Relaxed crystal structures

LaNi2P2 (I4/mmm), relaxed in r2SCAN:
{"group": "I4/mmm", "cell": {"a": 3.88, "c": 10.686}, "sites": [["La", "2a", 0, 0, 0], ["Ni", "4d", 0, 0.5, 0.25], ["P", "4e", 0, 0, 0.3554]]}

ErNi2P2 (I4/mmm), relaxed in r2SCAN:
{"group": "I4/mmm", "cell": {"a": 3.841, "c": 9.25}, "sites": [["Er", "2a", 0, 0, 0], ["Ni", "4d", 0, 0.5, 0.25], ["P", "4e", 0, 0, 0.377]]}

CaNiCuP2 (I-4m2), relaxed in r2SCAN:
{"group": "I-4m2", "cell": {"a": 3.921, "c": 9.517}, "sites": [["Ca", "2a", 0, 0, 0], ["Ni", "2c", 0, 0.5, 0.25], ["Cu", "2d", 0, 0.5, 0.75], ["P", "4e", 0, 0, 0.38]]}

SrNiCuP2 (I-4m2), relaxed in r2SCAN:
{"group": "I-4m2", "cell": {"a": 4.039, "c": 9.683}, "sites": [["Sr", "2a", 0, 0, 0], ["Ni", "2c", 0, 0.5, 0.25], ["Cu", "2d", 0, 0.5, 0.75], ["P", "4e", 0, 0, 0.3741]]}

CaNiCuP2 (P4/nmm), relaxed in r2SCAN:
{"group": "P4/nmm", "origin": 2, "cell": {"a": 3.924, "c": 9.561}, "sites": [["Ca", "2c", 0.25, 0.25, 0.2446], ["Ni", "2a", 0.75, 0.25, 0], ["Cu", "2b", 0.75, 0.25, 0.5], ["P", "2c", 0.25, 0.25, 0.8817], ["P", "2c", 0.25, 0.25, 0.6403]]}

ThNiCuSi2 (I-4m2), relaxed in PBEsol:
{"group": "I-4m2", "cell": {"a": 4.051, "c": 9.624}, "sites": [["Th", "2a", 0, 0, 0], ["Ni", "2c", 0, 0.5, 0.25], ["Cu", "2d", 0, 0.5, 0.75], ["Si", "4e", 0, 0, 0.3734]]}

YNiZnSi2 (I-4m2), relaxed in PBEsol:
{"group": "I-4m2", "cell": {"a": 3.909, "c": 10.04}, "sites": [["Y", "2a", 0, 0, 0], ["Ni", "2c", 0, 0.5, 0.25], ["Zn", "2d", 0, 0.5, 0.75], ["Si", "4e", 0, 0, 0.383]]}

YNiZnSi2 (I-4m2), relaxed in r2SCAN:
{"group": "I-4m2", "cell": {"a": 3.947, "c": 10.052}, "sites": [["Y", "2a", 0, 0, 0], ["Ni", "2c", 0, 0.5, 0.25], ["Zn", "2d", 0, 0.5, 0.75], ["Si", "4e", 0, 0, 0.3827]]}

LuNiZnSi2 (I-4m2), relaxed in r2SCAN:
{"group": "I-4m2", "cell": {"a": 3.873, "c": 10.08}, "sites": [["Lu", "2a", 0, 0, 0], ["Ni", "2c", 0, 0.5, 0.25], ["Zn", "2d", 0, 0.5, 0.75], ["Si", "4e", 0, 0, 0.3853]]}

HoNiZnSi2 (I-4m2), relaxed in r2SCAN:
{"group": "I-4m2", "cell": {"a": 3.925, "c": 10.04}, "sites": [["Ho", "2a", 0, 0, 0], ["Ni", "2c", 0, 0.5, 0.25], ["Zn", "2d", 0, 0.5, 0.75], ["Si", "4e", 0, 0, 0.3833]]}

HoNiZnSi2 (P4/nmm), relaxed in r2SCAN:
{"group": "P4/nmm", "origin": 2, "cell": {"a": 3.976, "c": 9.963}, "sites": [["Ho", "2c", 0.25, 0.25, 0.2308], ["Ni", "2a", 0.75, 0.25, 0], ["Zn", "2b", 0.75, 0.25, 0.5], ["Si", "2c", 0.25, 0.25, 0.8886], ["Si", "2c", 0.25, 0.25, 0.6511]]}

LuNiZnGe2 (I-4m2), relaxed in PBEsol:
{"group": "I-4m2", "cell": {"a": 3.915, "c": 10.406}, "sites": [["Lu", "2a", 0, 0, 0], ["Ni", "2c", 0, 0.5, 0.25], ["Zn", "2d", 0, 0.5, 0.75], ["Ge", "4e", 0, 0, 0.3839]]}

ErNiZnSi2 (I-4m2), relaxed in r2SCAN:
{"group": "I-4m2", "cell": {"a": 3.912, "c": 10.039}, "sites": [["Er", "2a", 0, 0, 0], ["Ni", "2c", 0, 0.5, 0.25], ["Zn", "2d", 0, 0.5, 0.75], ["Si", "4e", 0, 0, 0.3837]]}

ErNiZnSi2 (P4/nmm), relaxed in r2SCAN:
{"group": "P4/nmm", "origin": 2, "cell": {"a": 3.965, "c": 9.831}, "sites": [["Er", "2c", 0.25, 0.25, 0.2661], ["Zn", "2a", 0.75, 0.25, 0], ["Ni", "2c", 0.25, 0.25, 0.6176], ["Si", "2b", 0.75, 0.25, 0.5], ["Si", "2c", 0.25, 0.25, 0.8443]]}

ErNiZnSi2 (Cmmm), relaxed in r2SCAN:
{"group": "Cmmm", "cell": {"a": 3.827, "b": 21.317, "c": 4.061}, "sites": [["Er", "4j", 0, 0.3296, 0.5], ["Ni", "4i", 0, 0.114, 0], ["Zn", "4j", 0, 0.0604, 0.5], ["Si", "4i", 0, 0.2174, 0], ["Si", "4i", 0, 0.4442, 0]]}

YNiZnSi2 (P4/nmm), relaxed in r2SCAN:
{"group": "P4/nmm", "origin": 2, "cell": {"a": 4.005, "c": 9.806}, "sites": [["Y", "2c", 0.25, 0.25, 0.2648], ["Zn", "2a", 0.75, 0.25, 0], ["Ni", "2c", 0.25, 0.25, 0.6158], ["Si", "2b", 0.75, 0.25, 0.5], ["Si", "2c", 0.25, 0.25, 0.8448]]}
